Relaxed surfaces of NaAl3MgTiSi2O12 (C2)

Miller indices refer to the conventional cell with roughly a = 5.2 Å, b = 9.1 Å, c = 9.5 Å, beta = 99.3°. A slab's termination, or an adsorbate's site, needn't be the most stable one. Unless it was free, the lattice is the bulk crystal's, which may come from another functional.

A (001) slab (12 Al, 4 Mg, 4 Na, 48 O, 8 Si and 4 Ti atoms), relaxed in r2SCAN with the first 46 atoms held:
80
Lattice="5.2097 0 0 0.0061 9.02 0 0 0 33.8882" pbc="T T F"
Ti 3.693 0.077 12.177
Mg 0.92 1.483 12.177
Al 3.514 2.979 12.177
Ti 1.091 4.587 12.177
Mg 3.528 5.993 12.177
Al 0.912 7.489 12.177
O 4.28 1.532 13.068
O 1.678 6.042 13.068
O 1.848 3.002 13.189
O 4.456 7.512 13.189
O 4.423 4.325 13.271
O 1.821 8.835 13.271
Al 1.811 2.905 14.981
Si 4.411 4.377 14.972
Al 4.419 7.415 14.981
Si 1.809 8.887 14.972
O 1.256 1.321 15.401
O 3.864 5.831 15.401
O 3.433 3.214 15.504
O 0.708 4.143 15.491
O 0.831 7.724 15.504
O 3.316 8.653 15.491
Na 4.383 1.427 16.944
Na 1.781 5.937 16.944
O 2.293 1.396 18.398
O 2.853 4.22 18.384
O 4.901 5.906 18.398
O 0.251 8.73 18.384
O 0.124 3.284 18.487
O 2.732 7.794 18.487
Al 1.773 2.971 18.908
Si 4.349 4.484 18.916
Al 4.381 7.481 18.908
Si 1.747 8.994 18.916
O 1.703 0.011 20.617
O 4.31 4.521 20.617
O 1.876 2.954 20.699
O 4.484 7.464 20.699
O 4.422 1.286 20.82
O 1.82 5.796 20.82
Ti 2.869 1.506 21.711
Mg 0.096 2.911 21.711
Al 2.689 4.407 21.711
Ti 0.267 6.016 21.711
Mg 2.704 7.421 21.711
Al 0.088 8.917 21.711
Na 5.157 0.03 8.119
O 3.724 2.705 8.813
O 1.106 7.262 8.839
O 3.035 9.014 8.843
O 0.508 4.457 8.88
O 3.646 6.48 8.929
O 0.947 1.85 8.969
Al 2.588 1.581 9.387
Si 5.168 3.06 9.384
Al 0.023 6.014 9.364
Si 2.583 7.563 9.388
O 5.129 3.082 11.092
O 2.533 7.609 11.084
O 2.698 1.524 11.172
O 0.104 6.035 11.167
O 2.646 4.367 11.287
O 0.039 8.876 11.267
O 3.452 2.963 22.602
O 0.856 7.466 22.621
O 1.015 4.438 22.721
O 3.639 8.942 22.718
O 0.999 1.23 22.796
O 3.589 5.759 22.806
Si 0.991 1.301 24.504
Al 0.962 4.305 24.521
Si 3.569 5.809 24.501
Al 3.616 8.893 24.506
O 0.445 2.735 24.903
O 0.011 0.136 25.042
O 2.457 0.999 25.047
O 5.061 5.54 25.025
O 3.132 7.296 24.954
O 2.506 4.786 25.084
Na 1.036 7.296 25.771

A (13-1) slab (15 Al, 5 Mg, 5 Na, 60 O, 10 Si and 5 Ti atoms), relaxed in r2SCAN with the first 34 atoms held:
100
Lattice="9.02 0 0 -3.0802 9.6988 0 0 0 26.6395" pbc="T T F"
Al -1.598 9.208 11.149
Si 4.384 9.198 11.145
O 6.371 3.124 11.408
O 1.538 7.303 11.367
O 2.797 3.046 11.548
O -1.501 7.454 11.514
O 4.332 7.529 11.469
O 7.231 0.286 12.531
O 1.792 0.321 12.647
O 3.099 5.508 12.571
O -0.136 5.729 12.645
O 6.042 5.62 12.724
Si 3.063 3.844 12.921
Al 6.059 3.841 12.952
O 4.409 0.299 13.088
Na 0.006 1.912 13.318
Al -1.523 6.764 13.337
Mg 1.491 6.767 13.349
Ti 4.595 6.798 13.515
O 4.485 3.435 13.558
Si -0.124 9.676 13.705
Al 2.914 9.686 13.71
O 6.05 7.781 13.928
O 1.863 3.602 13.968
O -0.176 8.007 14.03
O 7.309 3.524 14.108
O 3.011 7.932 14.074
O 2.723 0.764 15.092
O -1.409 5.986 15.131
O 6.304 0.799 15.207
O 4.376 6.207 15.206
O 1.534 6.098 15.284
Al 1.551 4.319 15.513
Si 7.574 4.322 15.481
O 5.942 5.86 7.05
O 4.149 8.48 7.412
O -1.272 8.55 7.42
O -0.742 5.293 7.518
O 3.14 5.277 7.493
Al 6.763 4.275 7.766
Al -1.671 6.831 7.845
Ti 4.505 6.776 7.94
O 5.147 3.537 7.977
O 1.293 9.334 7.994
Mg 1.197 5.748 8.158
Na -0.019 0.113 8.251
Si 3.785 4.161 8.52
Si -0.115 8.813 8.542
Al 2.837 8.854 8.567
O 7.472 2.984 8.802
O 2.638 3.085 8.917
O -0.06 7.212 9.049
O 5.984 7.216 9.038
O 2.83 7.18 9.071
O 4.225 5.205 9.833
O -0.556 9.694 9.834
O 3.304 9.678 10.036
O 1.442 5.148 10.118
Al 1.62 3.381 10.321
Si 7.614 3.431 10.346
O -1.434 5.088 10.278
Na 4.515 1.538 10.534
O 5.837 9.573 10.597
Mg 5.953 6.213 10.705
Al 2.915 6.327 10.662
O 0.037 2.884 10.886
Ti 0.033 6.326 10.923
Na 4.591 2.515 15.658
O -0.246 0.849 15.836
Al 2.995 7.174 15.827
Mg 6.028 7.194 15.909
O -0.017 3.911 16.119
Ti 0.126 7.248 16.13
Al 1.408 0.624 16.235
Si 7.327 0.365 16.352
O 1.705 8.306 16.537
O 6.456 3.994 16.594
O 4.401 8.38 16.609
O 2.708 3.725 16.679
O -1.242 8.605 16.796
O 3.191 6.158 17.598
O 0.023 6.482 17.647
O 6.571 0.7 17.76
O 5.903 6.52 17.755
O 1.287 0.959 18.003
Al 2.087 9.343 17.998
Si 3.098 4.494 18.051
Al 6.07 4.696 18.128
Si -0.928 9.336 18.384
O 3.648 0.164 18.521
Na 0.221 3.18 18.456
Ti 4.275 7.504 18.522
O 4.534 4.068 18.586
Mg 1.455 6.439 18.936
O 1.902 4.581 19.113
O 2.613 8.079 19.133
O 7.19 5.084 19.416
Al 6.792 6.769 19.365
O -1.3 8.232 19.474
O 5.179 7.299 19.988

A (110) slab (9 Al, 3 Mg, 3 Na, 36 O, 6 Si and 3 Ti atoms), relaxed in r2SCAN with the first 23 atoms held:
60
Lattice="5.2097 0 0 0.8241 9.6405 0 0 0 28.0088" pbc="T T F"
O 5.11 2.482 11.595
Mg 1.75 3.37 11.678
O 3.53 4.365 11.87
Al 3.428 6.134 12.152
O 1.778 6.503 12.524
Al 2.641 0.386 12.67
O 5.087 9.463 12.898
O 2.678 2.144 13.031
Al 4.344 3.148 13.158
O 0.755 4.213 13.432
O 4.507 6.466 13.465
Si 0.794 5.901 13.648
O 2.363 9.339 13.819
Si 0.031 0.177 14.127
O 5.254 1.866 14.327
Ti 1.921 2.91 14.748
O 3.475 3.823 14.663
O 1.346 6.203 15.131
Na 3.436 7.636 15.377
O 5.519 9.177 15.501
O 2.509 1.813 16.055
Mg 4.358 2.701 16.139
O 0.928 3.696 16.33
O 1.357 4.766 7.393
Al 0.836 6.248 7.977
O 4.491 6.904 8.039
O 1.803 0.404 8.371
Al 0.264 1.018 8.65
O 0.231 2.701 8.696
Al 1.776 3.822 8.791
O 1.982 7.134 8.886
O 3.341 4.823 9.189
Si 3.438 6.494 9.19
O 4.211 0.168 9.352
Si 2.74 0.763 9.641
O 2.764 2.455 9.72
O 0.877 4.542 10.216
Ti 4.526 3.605 10.272
O 3.94 6.916 10.667
O 2.107 0.217 11.002
Na 0.817 8.158 11.123
Al 0.913 5.465 16.683
O 4.534 5.892 17.224
Al 0.83 9.451 17.176
O 2.454 8.822 17.371
O 5.297 1.549 17.523
Al 1.748 2.477 17.621
O 3.338 3.557 17.608
O 2.035 5.835 17.976
Si 3.468 5.113 18.169
O 4.926 8.715 18.325
Si 3.429 9.276 18.609
O 2.692 1.305 18.691
O 1.062 3.163 19.17
Ti 4.509 2.823 19.291
Na 1.114 7.302 19.542
O 3.986 4.698 19.65
O 2.666 8.99 20.006
Mg 1.349 1.258 20.283
O 4.677 1.753 20.655
